Relaxed point defects in MgZnSe2 (I-42d)

Each is one defect in a periodic cell, named by the atoms that it adds and removes. Nearby atoms may have rearranged, and its site needn't be the most stable one. Unless it was free, the lattice is the bulk crystal's, which may come from another functional.

Se in place of one Mg atom (Mg31Se65Zn32, charge +2), relaxed in r2SCAN:
128
Lattice="0 -11.6377 -11.5663 -11.6377 0 -11.5663 11.6377 0 -11.5663" pbc="T T T"
Se -1.443 -10.259 -30.346
Zn 0.005 -11.634 -28.884
Mg 2.914 -8.725 -28.9
Se -4.439 -10.188 -27.465
Se 1.372 -10.179 -27.467
Se -1.35 -7.273 -27.463
Mg -2.895 -11.633 -26.016
Zn 0.005 -8.737 -26.014
Zn 5.804 -8.737 -26.033
Mg 2.913 -5.833 -26.016
Se -7.239 -10.098 -24.58
Se -1.447 -10.096 -24.575
Se 4.365 -10.092 -24.581
Se -4.358 -7.363 -24.566
Se 1.466 -7.368 -24.577
Se -1.443 -4.3 -24.58
Zn -2.893 -8.734 -23.134
Zn 2.909 -8.738 -23.127
Mg 0.015 -5.854 -23.126
Mg 5.826 -5.818 -23.117
Zn 8.664 -8.656 -23.038
Zn 2.989 -2.979 -23.021
Se -4.259 -10.182 -21.684
Se 1.544 -10.184 -21.687
Se 7.338 -10.179 -21.683
Se -10.031 -10.148 -21.676
Se -7.363 -7.282 -21.678
Se -1.534 -7.276 -21.684
Se 4.278 -7.273 -21.691
Se 1.546 -4.384 -21.673
Se -4.255 -4.347 -21.68
Se -1.583 -1.467 -21.697
Zn 2.907 -11.634 -20.25
Zn 8.669 -11.533 -20.17
Mg -5.794 -8.732 -20.245
Mg 0.01 -8.733 -20.242
Mg 5.798 -8.707 -20.212
Mg 11.586 -8.67 -20.192
Zn -2.889 -5.827 -20.246
Zn 2.935 -5.839 -20.214
Zn 8.713 -5.797 -20.218
Mg 0.063 -2.941 -20.199
Mg 5.847 -2.927 -20.211
Zn 2.976 -0.071 -20.178
Se -7.269 -10.262 -18.797
Se -1.446 -10.271 -18.796
Se 4.364 -10.28 -18.79
Se -10.168 -7.182 -18.794
Se -4.353 -7.179 -18.804
Se 1.455 -7.188 -18.791
Se 7.279 -7.183 -18.785
Se -7.262 -4.45 -18.804
Se 4.372 -4.452 -18.783
Se -1.452 -4.438 -18.803
Se -4.35 -1.367 -18.802
Se 1.457 -1.36 -18.783
Mg -2.9 -8.728 -17.367
Mg 2.925 -8.718 -17.355
Zn -5.803 -5.811 -17.358
Zn 0.021 -5.805 -17.357
Mg 8.724 -2.919 -17.358
Zn 5.825 -11.623 -17.342
Mg 8.724 -8.71 -17.326
Zn 5.826 -5.82 -17.336
Zn 11.635 -5.818 -17.347
Mg -2.895 -2.902 -17.337
Mg 2.924 -2.916 -17.336
Se -4.44 -10.172 -15.905
Se 1.373 -10.194 -15.911
Se -7.173 -7.262 -15.907
Se -1.364 -7.276 -15.903
Se 4.456 -7.275 -15.896
Se -10.253 -4.352 -15.895
Se -4.442 -4.359 -15.902
Se 1.367 -4.356 -15.902
Se 7.194 -4.361 -15.898
Se -7.183 -1.461 -15.898
Se -1.361 -1.449 -15.9
Se 4.452 -1.444 -15.905
Mg 2.966 -11.579 -14.494
Zn 0.087 -8.671 -14.526
Zn 5.848 -8.711 -14.474
Mg -2.893 -5.801 -14.456
Mg 2.927 -5.797 -14.472
Mg 8.718 -5.841 -14.47
Zn 11.562 -2.965 -14.524
Zn -5.788 -2.896 -14.457
Zn 0.011 -2.896 -14.456
Zn 5.795 -2.927 -14.48
Mg 8.681 -0.059 -14.504
Mg 2.906 0.001 -14.453
Se -1.472 -10.063 -13.019
Se -4.348 -7.374 -13.025
Se 1.457 -7.342 -13.016
Se -7.277 -4.257 -13.018
Se -1.445 -4.268 -13.016
Se 4.367 -4.275 -13.004
Se -10.166 -1.579 -13.005
Se -4.346 -1.544 -13.009
Se 1.458 -1.538 -13.012
Se 7.249 -1.537 -13.02
Zn 2.989 -8.659 -11.661
Zn 8.657 -2.98 -11.677
Mg 0.003 -5.787 -11.566
Mg 5.824 -5.816 -11.572
Zn -2.891 -2.906 -11.562
Zn 2.904 -2.902 -11.573
Mg -5.775 0 -11.562
Mg 0.005 0 -11.564
Mg 5.785 -0.001 -11.566
Se -1.537 -7.248 -10.113
Se -4.268 -4.36 -10.124
Se 1.549 -4.36 -10.121
Se -7.328 -1.452 -10.107
Se -1.533 -1.456 -10.12
Se 4.272 -1.456 -10.12
Zn 2.911 -5.801 -8.678
Mg 0.004 -2.907 -8.678
Mg 5.812 -2.897 -8.682
Zn -2.891 -0.002 -8.682
Se -1.443 -4.45 -7.225
Se -4.35 -1.358 -7.226
Se 1.463 -1.369 -7.234
Mg 2.919 -2.904 -5.8
Zn -5.808 -0.012 -5.782
Zn 0.01 -0.002 -5.82
Se -1.361 -1.447 -4.347
Se -0.006 -0.009 -0.013
